Relaxed structures from a DFT study of an O vacancy near the interface of amorphous SiO2 on β-Ga2O3(010)

They can include metastable forms and reference structures, such as a clean host or a free molecule. Learned potentials proposed many of the starting structures, and made any amorphous part.

A reaction's end (Ga64HO175Si40, charge +1), relaxed in r2SCAN:
280
Lattice="12.2476 0 0 -2.7362 11.2917 0 0 0 24.9266" pbc="T T T"
O 1.208 3.073 0.183
O 8.721 5.102 0.35
Ga 9.788 6.682 0.44
O 9.917 2.696 0.462
Ga 6.719 5.107 0.517
O 7.654 10.48 0.546
Ga 0.195 4.508 0.626
Ga 4.086 0.895 0.67
O 5.24 4.179 0.747
O 6.089 1.322 0.81
O 4.575 7.02 0.79
O 8.399 8.03 0.762
O 3.945 9.586 0.791
O 1.098 6.079 0.895
O 2.193 0.63 1.023
O 0.585 8.777 0.991
Ga 5.542 10.341 0.967
Ga -2.185 11.18 0.993
Ga 2.863 6.383 1.213
O -1.517 6.787 2.038
O -0.745 4.1 2.215
Ga 0.388 7.427 2.203
Ga 2.857 9.511 2.212
O -2.244 9.751 2.184
O -0.029 1.148 2.313
Ga 4.441 3.807 2.265
O 6.916 5.885 2.284
Ga 7.065 1.508 2.389
O 3.751 2.108 2.36
O 7.815 3.198 2.388
Ga 9.73 3.358 2.398
Ga 5.64 7.19 2.398
O 6.316 8.914 2.356
O 1.758 10.934 2.354
O 8.344 0.173 2.485
Ga 1.845 1.761 2.452
O 3.135 5.101 2.501
O 2.419 7.675 2.527
Ga 8.257 9.044 2.469
Ga 7.223 4.558 3.742
Ga 9.862 6.537 3.69
Ga -1.097 9.915 3.691
Ga 11.215 0.855 3.796
Ga 0.25 4.275 3.782
O 9.227 4.791 3.754
O 8.578 7.847 3.849
O 0.021 8.478 3.78
O 3.943 9.619 3.826
O 2.244 0.38 3.893
Ga 4.267 0.655 3.875
O 6.087 1.286 3.916
O 10 2.228 3.854
O 1.504 2.944 3.864
O 5.4 3.973 3.857
O 0.845 6.026 3.864
O 4.707 6.904 3.93
Ga 5.766 10.194 3.914
O 7.809 10.401 3.869
Ga 2.849 6.302 3.998
O -0.721 4.019 5.334
O -1.478 6.698 5.298
Ga 0.347 7.325 5.335
Ga 2.97 9.365 5.348
O -2.074 9.667 5.284
O 8.344 0.054 5.436
O -0.08 1.063 5.371
Ga 7.111 1.414 5.421
Ga 1.75 1.676 5.358
O 3.734 1.946 5.373
O 7.736 3.161 5.363
Ga 9.697 3.415 5.361
Ga 4.362 3.712 5.356
O 3.122 5.075 5.449
O 6.998 5.674 5.355
Ga 5.765 7.027 5.428
O 2.338 7.598 5.43
O 6.34 8.814 5.385
Ga 8.341 9.064 5.37
O 1.702 10.693 5.392
Ga 0.307 4.199 6.848
Ga 7.19 4.436 6.846
O 9.19 4.702 6.839
Ga 9.774 6.468 6.832
Ga -1.082 9.826 6.828
O 2.244 0.305 6.891
Ga 4.229 0.562 6.904
Ga 11.178 0.837 6.898
O 6.059 1.133 6.909
O 9.947 2.185 6.857
O 1.518 2.827 6.872
O 5.339 3.863 6.918
O 0.882 5.959 6.921
O 8.56 7.848 6.854
O 0.093 8.43 6.903
O 3.968 9.536 6.907
Ga 5.818 10.114 6.889
O 7.841 10.367 6.891
Ga 2.889 6.247 6.96
O 4.754 6.845 6.955
Ga 1.747 1.586 8.331
O 7.662 3.046 8.344
Ga 9.707 3.328 8.33
Ga 8.349 9.06 8.339
O 8.352 0.042 8.402
Ga 7.029 1.314 8.448
O 3.73 1.879 8.409
O -0.692 3.969 8.382
O 6.941 5.591 8.422
O -1.517 6.602 8.424
Ga 0.337 7.21 8.422
O 2.344 7.552 8.43
O 6.361 8.81 8.419
Ga 2.957 9.312 8.433
O -2.069 9.615 8.385
O -0.082 0.99 8.453
Ga 4.345 3.66 8.471
O 3.15 5.057 8.477
Ga 5.795 7.02 8.474
O 1.688 10.642 8.47
O 9.139 4.58 9.66
O 1.496 2.763 9.813
O 8.54 7.789 9.809
Ga 5.812 10.137 9.85
Ga 0.332 4.152 9.883
Ga 7.132 4.329 9.867
Ga 9.658 6.335 9.899
O 3.96 9.616 9.95
Ga -1.075 9.718 9.933
O 2.258 0.199 9.971
Ga 4.204 0.573 9.958
Ga 11.226 0.822 10.04
O 6.042 1.066 9.991
O 10.136 2.266 9.964
O 0.917 5.885 9.969
Ga 2.923 6.281 9.966
O 4.777 6.99 9.981
O -0.079 8.21 10.011
O 7.806 10.39 9.95
O 5.321 3.792 10.051
Ga 1.877 1.745 11.343
O 3.723 1.833 11.335
O 7.693 3.144 11.261
Ga 9.51 3.477 11.294
O 2.418 7.591 11.312
Ga 8.166 8.819 11.311
H -0.332 3.899 11.425
O 7.034 5.755 11.442
O -2.322 9.654 11.388
O 8.238 0.121 11.459
Ga 6.987 1.488 11.526
O 3.633 5.256 11.462
Ga 3.059 9.266 11.544
O 0.118 0.923 11.633
Ga 4.176 3.557 11.634
Ga 5.238 6.341 11.624
Ga 0.627 7.21 11.608
O 6.3 9.083 11.552
O 9.69 5.685 11.721
O 1.589 10.4 11.762
O 1.895 3.276 12.463
Si 8.295 6.15 12.505
Si -2.222 10.843 12.496
Si 5.573 10.178 12.572
O 8.314 7.719 12.749
O -0.068 8.521 12.678
O 9.971 2.588 12.786
O 0.577 5.74 12.759
Si 0.64 4.181 12.866
O 4.131 9.636 12.949
O -0.676 11.112 12.895
O 5.949 1.563 12.978
Si 0.547 9.96 12.976
O 5.018 6.634 13.378
O 4.925 3.923 13.495
O 9.032 10.48 13.675
O 6.434 10.684 13.808
O 8.226 5.306 13.858
O -0.165 3.44 14.034
Si 5.826 2.612 14.163
Si 10.643 2.693 14.234
Si 4.595 5.423 14.333
O 1.114 9.949 14.485
Si 7.791 10.937 14.639
O 7.261 3.074 14.699
O 3.044 5.405 14.84
O 10.774 1.216 14.912
Si 8.317 4.239 15.069
O 9.781 3.612 15.233
O 4.95 2.034 15.361
O 5.618 5.361 15.559
O 1.353 7.447 15.566
Si 1.299 9.069 15.839
O 7.701 9.98 15.92
Si 2.369 6.265 16.075
O 7.113 7.401 16.365
O 7.967 4.94 16.471
O 2.711 9.501 16.485
O 5.225 9.197 16.557
Si 6.672 5.887 16.677
O 3.65 7.044 16.714
Si 6.797 8.929 16.767
Si 4.592 2.13 16.924
O 0.178 9.454 16.941
O 3.093 1.552 17.04
O 1.637 5.236 17.117
Si 3.862 8.601 17.158
O 4.639 3.67 17.429
O 5.599 1.282 17.871
O 6.098 5.667 18.177
O 0.831 1.917 18.349
O 7.052 9.083 18.334
O 10.549 2.188 18.41
O 8.802 11.011 18.446
Si 2.355 1.425 18.471
O 7.996 2.031 18.519
Si 0.027 9.689 18.545
Si 1.094 5.464 18.658
Si 5.259 4.402 18.75
O -0.516 5.376 18.772
O 3.748 8.58 18.776
Si 11.748 1.252 18.939
O 1.598 6.97 18.925
O -0.417 11.184 18.92
O -1.124 8.676 19.023
Si 6.512 1.784 19.121
Si 9.27 2.694 19.256
Si 7.88 10.002 19.34
O 9.391 4.298 19.4
O 1.386 9.465 19.394
O 3.143 2.355 19.527
O 6.088 3.288 19.581
Si 2.383 8.207 19.584
O 1.617 4.451 19.819
O 4.103 4.854 19.776
Si 10.567 5.29 19.9
O 9.854 6.706 20.122
Si 10.171 8.269 20.244
O 8.775 9.041 20.248
O 6.395 0.743 20.345
Si 3.003 3.771 20.32
O 6.918 10.84 20.33
O 11.669 1.175 20.574
O 9.264 2.109 20.768
O 2.655 7.812 21.111
Si 10.173 0.839 21.197
O -1 4.891 21.337
O -1.386 8.66 21.652
Si 5.728 0.39 21.788
O 4.214 0.939 21.817
O 3.207 3.413 21.884
O 3.199 10.11 22.107
Si 2.843 8.588 22.512
O 10.073 0.561 22.737
Si 3.423 2.01 22.768
Si 11.095 4.23 22.787
O 6.539 1.2 22.93
O -0.232 2.908 22.872
O 1.904 1.441 22.983
O 9.521 3.811 22.957
O 4.07 7.763 23.238
Si -1.887 8.718 23.172
O 8.808 9.291 23.348
O 1.499 8.44 23.406
O 10.318 7.245 23.779
Si 0.76 2.104 23.87
O 6.37 6.286 24.049
O -0.892 9.683 24.009
O 4.066 2.206 24.208
O -0.903 5.003 24.201
Si 5.275 7.437 24.23
O 6.207 8.823 24.328
Si 6.997 1.538 24.398
O 7.484 3.112 24.389
O 1.526 10.78 24.443
O -0.162 0.874 24.504
Ga 10.189 0.925 24.473
Si 8.99 3.697 24.453
Si 0.702 9.432 24.462
Si 7.806 9.085 24.572
O 8.319 0.611 24.76

A reaction's end (Ga64HO175Si40, charge +1), relaxed in r2SCAN:
280
Lattice="12.2476 0 0 -2.7362 11.2917 0 0 0 24.9266" pbc="T T T"
O 1.223 3.087 0.168
O 8.741 5.115 0.339
Ga 9.805 6.697 0.431
O 9.94 2.714 0.454
Ga 6.733 5.108 0.51
O 7.66 10.488 0.535
Ga 0.217 4.525 0.618
Ga 4.111 0.91 0.667
O 8.415 8.043 0.749
O 6.105 1.336 0.815
O 5.257 4.182 0.755
O 4.597 7.029 0.78
O 3.965 9.601 0.789
O 1.118 6.098 0.877
O 2.22 0.649 1.008
O 0.567 8.796 0.994
Ga 5.562 10.353 0.973
Ga -2.149 11.186 0.975
Ga 2.882 6.396 1.201
O -1.498 6.8 2.024
O -0.718 4.116 2.209
Ga 0.41 7.438 2.202
Ga 2.884 9.527 2.217
O -2.223 9.767 2.174
O -0.005 1.159 2.289
Ga 4.458 3.821 2.277
O 6.938 5.895 2.269
O 6.334 8.927 2.344
Ga 7.085 1.522 2.394
Ga 1.867 1.776 2.44
O 3.772 2.12 2.357
O 7.834 3.21 2.375
Ga 9.754 3.38 2.383
Ga 5.663 7.201 2.385
O 1.779 10.945 2.353
O 8.361 0.185 2.49
O 3.149 5.115 2.489
O 2.438 7.692 2.509
Ga 8.275 9.063 2.455
Ga 7.239 4.566 3.727
O 9.25 4.803 3.733
Ga 9.88 6.552 3.67
Ga -1.076 9.931 3.684
Ga 11.241 0.869 3.77
O 10.026 2.241 3.83
O 1.526 2.96 3.848
Ga 0.272 4.293 3.785
O 0.863 6.047 3.845
O 8.598 7.865 3.831
O 0.044 8.497 3.775
O 3.958 9.633 3.831
O 2.269 0.397 3.884
Ga 4.287 0.667 3.876
O 6.105 1.297 3.917
O 5.415 3.985 3.868
O 4.726 6.918 3.912
Ga 5.781 10.205 3.915
O 7.828 10.417 3.857
Ga 2.869 6.317 3.985
O -0.049 1.071 5.341
Ga 1.775 1.701 5.342
O 7.754 3.174 5.341
Ga 9.725 3.427 5.332
O -0.691 4.031 5.339
O 7.024 5.693 5.324
O -1.461 6.716 5.272
Ga 0.365 7.344 5.33
O -2.051 9.691 5.279
O 8.353 0.063 5.438
Ga 7.128 1.43 5.421
O 3.759 1.965 5.381
Ga 4.389 3.732 5.386
O 3.141 5.088 5.43
Ga 5.784 7.038 5.411
O 2.359 7.613 5.415
O 6.351 8.827 5.368
Ga 8.362 9.079 5.351
Ga 2.982 9.38 5.356
O 1.722 10.715 5.401
O 9.964 2.169 6.812
O 1.538 2.862 6.842
Ga 7.214 4.46 6.813
O 9.222 4.701 6.793
Ga 9.777 6.474 6.792
O 8.573 7.86 6.822
Ga -1.051 9.854 6.822
O 2.276 0.34 6.903
Ga 4.25 0.594 6.914
Ga 11.201 0.829 6.855
O 6.08 1.155 6.915
O 5.368 3.884 6.947
Ga 0.319 4.226 6.879
O 0.895 5.984 6.889
Ga 2.906 6.257 6.941
O 4.768 6.851 6.931
O 0.12 8.456 6.896
O 3.977 9.55 6.918
Ga 5.826 10.113 6.88
O 7.843 10.367 6.874
Ga 1.758 1.672 8.302
O 7.721 3.041 8.318
Ga 9.756 3.321 8.27
Ga 8.362 9.05 8.314
O 8.358 0.029 8.42
O -0.051 0.982 8.401
Ga 7.057 1.322 8.45
O -0.672 3.952 8.398
O 3.144 5.061 8.435
O 7.047 5.645 8.35
O -1.503 6.62 8.367
Ga 0.351 7.197 8.407
O 2.351 7.578 8.417
O 6.361 8.779 8.409
O -2.059 9.617 8.363
O 3.748 1.941 8.464
Ga 5.79 6.977 8.467
Ga 2.971 9.334 8.453
O 1.727 10.691 8.493
Ga 4.408 3.732 8.561
O 9.215 4.602 9.584
O 1.414 2.737 9.831
Ga 7.257 4.335 9.796
O 8.565 7.78 9.789
Ga 5.848 10.075 9.815
O 10.142 2.222 9.938
O 0.883 5.874 9.91
Ga 2.858 6.265 9.925
Ga 9.71 6.355 9.857
Ga -1.083 9.693 9.916
O 7.831 10.364 9.877
O 2.262 0.163 9.975
Ga 4.206 0.631 9.97
Ga 11.242 0.785 9.963
O 6.04 1.157 9.99
O 4.758 6.894 9.966
O -0.103 8.188 10.004
O 3.99 9.636 9.978
Ga 0.167 4.117 10.061
O 5.442 4.052 10.068
O 7.844 3.17 11.25
Ga 9.675 3.563 11.196
Ga 1.79 1.607 11.26
O 7.14 5.716 11.345
O 2.41 7.569 11.294
Ga 8.159 8.771 11.299
O 3.636 1.833 11.388
O 3.451 5.088 11.359
Ga 5.237 5.8 11.372
O 9.919 9.589 11.381
Ga 6.948 1.609 11.519
O 6.342 9.216 11.547
O 8.277 0.295 11.623
O 0.048 0.832 11.637
Ga 0.617 7.183 11.58
Ga 3.088 9.22 11.565
O 9.738 5.641 11.699
O 1.618 10.379 11.777
Ga 3.528 3.49 12.114
H 9.348 1.511 12.548
O 1.713 3.142 12.548
Si 8.311 6.101 12.46
Si -2.233 10.762 12.497
Si 0.375 4.141 12.583
Si 5.578 10.246 12.598
O 0.55 5.704 12.706
O 8.322 7.666 12.73
O -0.048 8.496 12.681
O 9.86 2.319 12.783
O -0.692 11.071 12.871
O 5.896 1.548 12.96
O 4.16 9.644 12.959
Si 0.558 9.938 12.966
O 5.066 6.334 13.131
O 4.673 3.785 13.665
O 9.054 10.383 13.704
O -0.427 3.472 13.834
O 8.274 5.235 13.808
O 6.46 10.683 13.863
Si 5.712 2.516 14.192
Si 10.586 2.563 14.282
Si 4.565 5.41 14.316
O 1.091 9.968 14.491
O 7.112 3.106 14.678
Si 7.836 10.839 14.682
O 3.022 5.503 14.822
O 10.856 1.127 14.951
Si 8.235 4.199 15.037
O 9.629 3.419 15.217
O 4.964 1.813 15.405
O 5.592 5.432 15.536
O 1.317 7.486 15.599
Si 1.282 9.108 15.852
O 7.727 9.919 15.975
Si 2.342 6.306 16.083
O 7.942 4.923 16.434
O 7.122 7.385 16.423
O 2.705 9.534 16.485
O 5.222 9.191 16.575
Si 6.654 5.873 16.676
O 3.62 7.071 16.744
Si 6.784 8.903 16.825
Si 4.59 2.022 16.954
O 0.17 9.506 16.96
O 3.073 1.497 17.066
O 1.625 5.255 17.116
Si 3.841 8.626 17.175
O 4.684 3.587 17.381
O 5.573 1.196 17.938
O 6.088 5.611 18.167
O 0.794 1.907 18.32
O 10.514 2.188 18.386
O 7.012 9.073 18.392
Si 2.311 1.407 18.486
O 7.964 2.048 18.509
O 8.756 11.009 18.452
Si 0 9.697 18.566
Si 5.241 4.346 18.723
Si 1.079 5.481 18.659
O -0.533 5.396 18.761
O 3.723 8.617 18.792
Si 11.712 1.255 18.926
O 1.585 6.984 18.932
O -1.144 8.659 19.011
O -0.477 11.176 18.969
Si 6.503 1.752 19.152
Si 9.245 2.705 19.243
O 9.38 4.308 19.384
O 1.356 9.475 19.42
Si 7.858 10.004 19.375
O 3.095 2.349 19.527
O 6.04 3.246 19.602
Si 2.363 8.222 19.6
O 4.068 4.832 19.709
O 1.589 4.46 19.82
Si 10.555 5.298 19.896
O 9.834 6.708 20.133
Si 10.164 8.27 20.249
Si 2.976 3.771 20.309
O 8.774 9.054 20.268
O 6.441 0.718 20.379
O 6.902 10.847 20.364
O 11.644 1.2 20.56
O 9.237 2.121 20.754
O 2.643 7.815 21.121
Si 10.155 0.864 21.202
O -1 4.894 21.322
O -1.372 8.668 21.644
Si 5.744 0.383 21.813
O 4.237 0.953 21.81
O 3.216 3.425 21.87
O 3.205 10.104 22.127
Si 2.847 8.582 22.526
O 10.072 0.608 22.744
Si 3.44 2.024 22.76
Si 11.111 4.238 22.778
O 6.555 1.197 22.948
O -0.212 2.917 22.856
O 9.537 3.818 22.947
O 1.922 1.453 22.971
O 4.079 7.752 23.233
Si -1.872 8.735 23.165
O 8.823 9.307 23.337
O 1.507 8.439 23.424
O 10.337 7.262 23.771
Si 0.777 2.115 23.858
O 6.384 6.28 24.035
O -0.88 9.707 23.998
O 4.086 2.219 24.197
O -0.882 5.014 24.187
Si 5.294 7.435 24.218
O 6.224 8.821 24.303
Si 7.017 1.551 24.408
O 7.501 3.126 24.385
Si 9.009 3.711 24.445
O 1.542 10.789 24.442
O -0.142 0.88 24.491
Ga 10.209 0.94 24.485
Si 0.71 9.446 24.468
Si 7.817 9.094 24.558
O 8.34 0.63 24.775

A reaction's end (Ga64HO175Si40, charge +1), relaxed in HSE06:
280
Lattice="12.2476 0 0 -2.7362 11.2917 0 0 0 24.9266" pbc="T T T"
O 1.197 3.084 0.153
O 8.718 5.114 0.345
O 9.912 2.711 0.456
Ga 6.706 5.099 0.507
Ga 9.761 6.706 0.462
O 7.616 10.487 0.531
Ga 0.191 4.515 0.605
Ga 4.083 0.883 0.671
O 6.094 1.331 0.811
O 5.24 4.166 0.758
O 4.573 7.018 0.779
O 8.389 8.05 0.773
O 3.977 9.588 0.811
O 1.1 6.073 0.909
O 2.194 0.642 1.037
O 0.531 8.76 0.964
Ga 5.558 10.368 0.97
Ga -2.186 11.21 1.013
Ga 2.86 6.393 1.215
O -1.529 6.79 2.047
O -0.741 4.11 2.207
Ga 0.383 7.433 2.195
Ga 2.884 9.524 2.223
O -2.259 9.776 2.19
O -0.017 1.161 2.335
Ga 4.437 3.811 2.273
O 6.901 5.885 2.272
Ga 7.068 1.521 2.389
O 3.755 2.109 2.376
O 7.824 3.204 2.396
Ga 9.735 3.373 2.4
Ga 5.636 7.201 2.386
O 6.322 8.92 2.368
O 1.767 10.933 2.357
O 8.34 0.183 2.493
Ga 1.861 1.753 2.481
O 3.148 5.12 2.504
O 2.413 7.693 2.513
Ga 8.252 9.054 2.482
Ga 7.22 4.569 3.735
Ga 9.863 6.545 3.699
Ga -1.105 9.917 3.695
Ga 11.216 0.866 3.806
Ga 0.252 4.282 3.775
O 9.224 4.802 3.754
O 0.005 8.475 3.775
O 3.948 9.625 3.837
O 2.25 0.377 3.902
Ga 4.277 0.66 3.875
O 6.094 1.293 3.916
O 10.012 2.245 3.854
O 1.503 2.948 3.871
O 5.401 3.975 3.859
O 0.854 6.03 3.867
O 4.709 6.92 3.922
O 8.589 7.862 3.857
Ga 5.768 10.202 3.919
O 7.808 10.414 3.876
Ga 2.852 6.313 3.998
O -0.717 4.031 5.329
O -1.476 6.701 5.302
Ga 0.349 7.331 5.331
O -2.072 9.677 5.29
O 8.335 0.054 5.441
O -0.077 1.066 5.376
Ga 7.113 1.421 5.422
Ga 1.753 1.682 5.364
O 3.734 1.955 5.375
O 7.743 3.164 5.369
Ga 9.699 3.425 5.362
Ga 4.367 3.72 5.359
O 6.987 5.675 5.351
Ga 5.762 7.034 5.423
O 2.336 7.609 5.426
O 6.345 8.818 5.391
Ga 8.342 9.072 5.378
Ga 2.974 9.371 5.356
O 1.716 10.706 5.391
O 3.139 5.092 5.451
Ga 0.305 4.208 6.844
Ga 7.193 4.441 6.842
O 9.19 4.714 6.837
Ga 9.782 6.478 6.836
Ga -1.082 9.831 6.835
O 2.251 0.31 6.895
Ga 4.234 0.572 6.898
Ga 11.181 0.842 6.9
O 6.061 1.146 6.909
O 9.963 2.199 6.858
O 1.509 2.831 6.873
O 5.342 3.867 6.919
O 0.89 5.964 6.923
O 8.575 7.862 6.859
O 0.086 8.43 6.9
O 3.966 9.539 6.914
Ga 5.816 10.116 6.893
O 7.839 10.375 6.895
Ga 2.893 6.257 6.963
O 4.76 6.855 6.954
Ga 1.744 1.595 8.327
O 7.669 3.046 8.341
Ga 9.715 3.336 8.329
Ga 8.352 9.072 8.343
O 8.339 0.037 8.405
Ga 7.03 1.319 8.448
O 3.726 1.895 8.407
O -0.685 3.981 8.382
O 6.933 5.59 8.421
O -1.516 6.604 8.429
Ga 0.342 7.215 8.422
O 2.346 7.563 8.428
O 6.363 8.812 8.422
Ga 2.96 9.321 8.443
O -2.063 9.623 8.393
O -0.078 0.991 8.452
Ga 4.353 3.673 8.473
O 3.165 5.071 8.478
Ga 5.795 7.023 8.476
O 1.702 10.661 8.464
O 9.139 4.582 9.657
O 1.486 2.76 9.812
O 8.547 7.798 9.808
Ga 4.2 0.604 9.932
Ga 0.339 4.16 9.883
Ga 7.138 4.323 9.858
Ga 9.65 6.336 9.895
Ga -1.072 9.721 9.942
Ga 5.812 10.138 9.852
O 7.808 10.4 9.941
O 2.267 0.198 9.974
Ga 11.234 0.824 10.038
O 6.04 1.074 9.988
O 10.156 2.277 9.963
O 0.927 5.888 9.965
Ga 2.927 6.288 9.968
O 4.785 6.989 9.986
O -0.075 8.214 10.008
O 3.958 9.616 9.962
O 5.328 3.79 10.053
O 7.702 3.137 11.245
Ga 1.875 1.749 11.342
O 3.718 1.842 11.328
Ga 9.513 3.475 11.289
O 2.421 7.591 11.313
Ga 8.171 8.82 11.31
H -0.34 3.901 11.423
O 7.037 5.748 11.444
O -2.326 9.662 11.392
O 8.225 0.127 11.459
Ga 6.981 1.493 11.526
O 3.645 5.246 11.452
O 0.126 0.918 11.63
Ga 4.191 3.553 11.642
Ga 5.242 6.326 11.623
Ga 0.632 7.215 11.607
O 6.316 9.108 11.551
Ga 3.061 9.266 11.56
O 9.687 5.687 11.707
O 1.593 10.386 11.797
O 1.878 3.273 12.463
Si 8.3 6.148 12.497
Si -2.22 10.845 12.502
Si 5.579 10.189 12.57
O 0.571 5.737 12.745
O 8.314 7.714 12.739
O -0.08 8.517 12.673
O 9.981 2.615 12.791
Si 0.635 4.183 12.87
O -0.678 11.104 12.901
O 5.949 1.597 12.977
O 4.15 9.631 12.95
Si 0.537 9.948 12.987
O 5.014 6.625 13.373
O 4.918 3.927 13.511
O 9.033 10.494 13.683
O 8.24 5.307 13.848
O 6.441 10.708 13.798
O -0.168 3.458 14.045
Si 5.826 2.624 14.176
Si 10.643 2.708 14.241
Si 4.594 5.428 14.341
O 1.082 9.93 14.501
Si 7.789 10.953 14.639
O 7.256 3.095 14.709
O 3.045 5.415 14.842
O 10.775 1.23 14.91
Si 8.32 4.256 15.069
O 9.776 3.618 15.24
O 4.965 2.028 15.372
O 5.614 5.375 15.566
O 1.339 7.434 15.572
Si 1.272 9.052 15.847
O 7.678 9.995 15.916
Si 2.366 6.265 16.077
O 7.092 7.419 16.375
O 7.973 4.973 16.461
O 5.196 9.209 16.536
O 2.68 9.5 16.487
Si 6.669 5.901 16.68
O 3.638 7.056 16.711
Si 6.766 8.949 16.759
Si 4.602 2.119 16.934
O 0.148 9.419 16.948
O 3.104 1.544 17.044
O 1.649 5.229 17.115
Si 3.841 8.611 17.15
O 4.655 3.656 17.437
O 5.606 1.271 17.879
O 6.104 5.658 18.178
O 0.835 1.88 18.347
O 6.997 9.111 18.325
O 10.554 2.119 18.398
Si 2.362 1.406 18.47
O 8.007 1.988 18.521
Si 0.002 9.664 18.548
O 8.822 10.958 18.468
Si 1.111 5.446 18.657
Si 5.279 4.388 18.753
O -0.495 5.352 18.764
O 3.732 8.591 18.767
Si 11.761 1.204 18.94
O 1.615 6.945 18.936
O -0.409 11.166 18.914
O -1.161 8.669 19.024
Si 6.523 1.769 19.124
Si 9.287 2.65 19.242
Si 7.865 9.97 19.344
O 9.421 4.251 19.362
O 1.357 9.43 19.394
O 3.146 2.334 19.527
O 6.123 3.28 19.571
Si 2.379 8.198 19.581
O 1.639 4.433 19.809
O 4.128 4.823 19.787
Si 10.579 5.252 19.877
O 9.852 6.658 20.09
Si 10.136 8.223 20.23
O 8.721 8.956 20.227
Si 3.017 3.748 20.319
O 6.928 10.819 20.343
O 6.39 0.743 20.356
O 11.682 1.143 20.572
O 9.285 2.089 20.761
O 2.668 7.824 21.107
Si 10.188 0.819 21.196
O -1.001 4.86 21.317
O -1.434 8.613 21.639
Si 5.729 0.391 21.8
O 4.212 0.925 21.831
O 3.211 3.394 21.883
O 3.209 10.115 22.12
Si 2.854 8.591 22.509
O 10.082 0.549 22.734
Si 3.417 1.998 22.772
Si 11.091 4.212 22.77
O 6.533 1.212 22.937
O -0.258 2.878 22.861
O 1.895 1.44 22.98
O 9.513 3.816 22.952
O 4.075 7.758 23.228
Si -1.892 8.707 23.167
O 1.517 8.434 23.406
O 8.813 9.29 23.362
O 10.32 7.254 23.811
Si 0.75 2.103 23.861
O -0.872 9.684 23.948
O 6.355 6.266 24.038
O 4.055 2.189 24.211
O -0.888 4.996 24.165
Si 5.277 7.427 24.218
O 6.213 8.8 24.309
Si 6.995 1.557 24.399
O 7.482 3.129 24.391
Si 8.991 3.714 24.45
Si 0.697 9.42 24.447
O -0.169 0.879 24.52
Ga 10.184 0.939 24.46
O 1.528 10.761 24.461
Si 7.796 9.089 24.57
O 8.318 0.637 24.759
